Relaxed surfaces of Au3Zn3Ag2 (P4mm)

Miller indices refer to the conventional cell with roughly a = 3.1 Å, c = 13.1 Å. A slab's termination, or an adsorbate's site, needn't be the most stable one. Unless it was free, the lattice is the bulk crystal's, which may come from another functional.

A (104) slab (10 Ag, 15 Au and 15 Zn atoms), relaxed in r2SCAN with the first 8 atoms held:
40
Lattice="3.0747 0 0 0 18.321 0 0 0 23.7835" pbc="T T F"
Zn 1.537 0.9 11.808
Ag 0 3.134 11.758
Ag 1.537 5.559 11.879
Zn 1.537 10.211 11.944
Au 0 12.472 11.919
Zn 1.537 14.727 11.886
Au 0 16.987 11.859
Au 0 8.01 12.026
Zn 1.537 0.536 7.163
Au 0 2.727 7.241
Zn 1.537 4.899 7.172
Ag 0 7.146 7.266
Zn 1.537 14.454 7.292
Au 0 16.667 7.307
Ag 1.537 9.686 7.388
Au 0 12.267 7.439
Zn 1.537 2.94 9.468
Ag 0 5.176 9.503
Au 0 0.724 9.601
Ag 1.537 7.653 9.615
Zn 1.537 12.346 9.638
Zn 1.537 16.819 9.554
Au 0 14.603 9.673
Au 0 10.143 9.76
Ag 0 1.03 14.046
Ag 1.537 3.501 14.134
Au 0 14.871 14.134
Zn 1.537 17.102 14.076
Au 0 10.406 14.175
Zn 1.537 12.646 14.204
Au 0 5.989 14.264
Zn 1.537 8.173 14.273
Ag 0 17.248 16.282
Ag 1.537 1.506 16.404
Au 0 12.69 16.442
Zn 1.537 14.922 16.449
Au 0 3.962 16.531
Au 0 8.314 16.528
Zn 1.537 6.115 16.574
Zn 1.537 10.5 16.591

A (103) slab (10 Ag, 15 Au and 15 Zn atoms), relaxed in r2SCAN with the first 15 atoms held:
40
Lattice="3.0747 0 0 0 16.4159 0 0 0 26.9007" pbc="T T F"
Au 0 13.92 11.15
Zn 1.537 11.684 11.489
Au 0 9.516 11.875
Ag 1.537 7.067 12.07
Ag 0 4.65 12.287
Zn 1.537 2.444 12.647
Au 0 0.239 13.008
Zn 1.537 14.42 13.348
Au 0 12.192 13.693
Zn 1.537 9.956 14.033
Au 0 7.788 14.418
Ag 1.537 5.34 14.614
Ag 0 2.922 14.83
Zn 1.537 0.717 15.19
Au 0 14.927 15.551
Ag 0 7.72 7.416
Zn 1.537 5.551 7.49
Au 0 3.473 7.891
Zn 1.537 1.326 8.122
Au 0 15.631 8.54
Zn 1.537 13.478 8.799
Au 0 11.379 9.273
Ag 1.537 8.922 9.49
Ag 0 6.339 9.83
Zn 1.537 4.1 10.054
Au 0 1.919 10.505
Zn 1.537 16.112 10.757
Zn 1.537 12.728 15.915
Au 0 10.494 16.197
Zn 1.537 8.29 16.607
Au 0 6.12 16.897
Ag 1.537 3.592 17.085
Ag 0 0.976 17.437
Zn 1.537 15.194 17.905
Au 0 13.038 18.14
Zn 1.537 10.919 18.57
Au 0 8.777 18.814
Zn 1.537 6.654 19.184
Au 0 4.553 19.387
Ag 1.537 2.169 19.49
